Relaxed crystal structures

Al4O2(BO4)(BO3) (Cmc21), relaxed in r2SCAN+rVV10:
{"group": "Cmc2_1", "cell": {"a": 5.582, "b": 15.2, "c": 7.064}, "sites": [["Al", "8b", 0.2579, 0.3796, 0], ["Al", "4a", 0, 0.2458, 0.1753], ["Al", "4a", 0, 0.0613, 0.1576], ["B", "4a", 0, 0.2094, 0.8266], ["B", "4a", 0, 0.5165, 0.2125], ["O", "8b", 0.2837, 0.3019, 0.2116], ["O", "8b", 0.291, 0.0549, 0.2683], ["O", "4a", 0, 0.3011, 0.931], ["O", "4a", 0, 0.1702, 0.3613], ["O", "4a", 0, 0.1532, 1.0016], ["O", "4a", 0, 0.9545, 0.0682], ["O", "4a", 0, 0.4424, 0.1041]]}

Li2Si4O9 (Ccc2), relaxed in r2SCAN+rVV10:
{"group": "Ccc2", "cell": {"a": 6.086, "b": 24.622, "c": 4.84}, "sites": [["Li", "8d", 0.3557, 0.0342, 0.012], ["Si", "8d", 0.1428, 0.0804, 0.5104], ["Si", "8d", 0.3563, 0.1917, 0.5582], ["O", "8d", 0.3395, 0.0433, 0.4107], ["O", "8d", 0.0867, 0.068, 0.8382], ["O", "8d", 0.1836, 0.1451, 0.4739], ["O", "8d", 0.4188, 0.1855, 0.8813], ["O", "4c", 0.25, 0.25, 0.4937]]}

Na2Si4O9 (Ccc2), relaxed in r2SCAN+rVV10:
{"group": "Ccc2", "cell": {"a": 6.597, "b": 25.602, "c": 4.953}, "sites": [["Na", "8d", 0.3424, 0.0405, 0.97], ["Si", "8d", 0.1406, 0.0889, 0.492], ["Si", "8d", 0.3632, 0.1955, 0.5176], ["O", "8d", 0.318, 0.0487, 0.4363], ["O", "8d", 0.0608, 0.0804, 0.8033], ["O", "8d", 0.2052, 0.1496, 0.4511], ["O", "8d", 0.4372, 0.1909, 0.8283], ["O", "4c", 0.25, 0.25, 0.4629]]}

Li2Si4O9 (Pbcn), relaxed in r2SCAN+rVV10:
{"group": "Pbcn", "cell": {"a": 5.926, "b": 4.836, "c": 25.102}, "sites": [["Li", "8d", 0.1041, 0.8096, 0.0303], ["Si", "8d", 0.895, 0.306, 0.0828], ["Si", "8d", 0.108, 0.354, 0.1931], ["O", "8d", 0.0811, 0.2045, 0.0419], ["O", "8d", 0.8438, 0.6369, 0.0722], ["O", "8d", 0.9423, 0.2607, 0.1458], ["O", "8d", 0.1582, 0.6814, 0.1879], ["O", "4c", 0, 0.2806, 0.25]]}

Li2Si4O9 (Pmc21), relaxed in r2SCAN+rVV10:
{"group": "Pmc2_1", "cell": {"a": 24.626, "b": 6.085, "c": 4.839}, "sites": [["Li", "4c", 0.1637, 0.3552, 0.512], ["Li", "4c", 0.2324, 0.3561, 0.0141], ["Si", "2a", 0, 0.3498, 0.0349], ["Si", "4c", 0.1161, 0.146, 0.0094], ["Si", "4c", 0.2778, 0.1411, 0.5122], ["Si", "4c", 0.3858, 0.3609, 0.5721], ["Si", "2b", 0.5, 0.1417, 0.5943], ["O", "2a", 0, 0.4247, 0.3557], ["O", "4c", 0.0525, 0.2025, 0.9665], ["O", "4c", 0.1269, 0.0862, 0.3383], ["O", "4c", 0.1553, 0.3375, 0.9128], ["O", "4c", 0.2415, 0.3398, 0.4115], ["O", "4c", 0.2647, 0.0869, 0.8396], ["O", "4c", 0.343, 0.1756, 0.4791], ["O", "4c", 0.3761, 0.4162, 0.8952], ["O", "4c", 0.4469, 0.2812, 0.5138], ["O", "2b", 0.5, 0.0859, 0.9206]]}
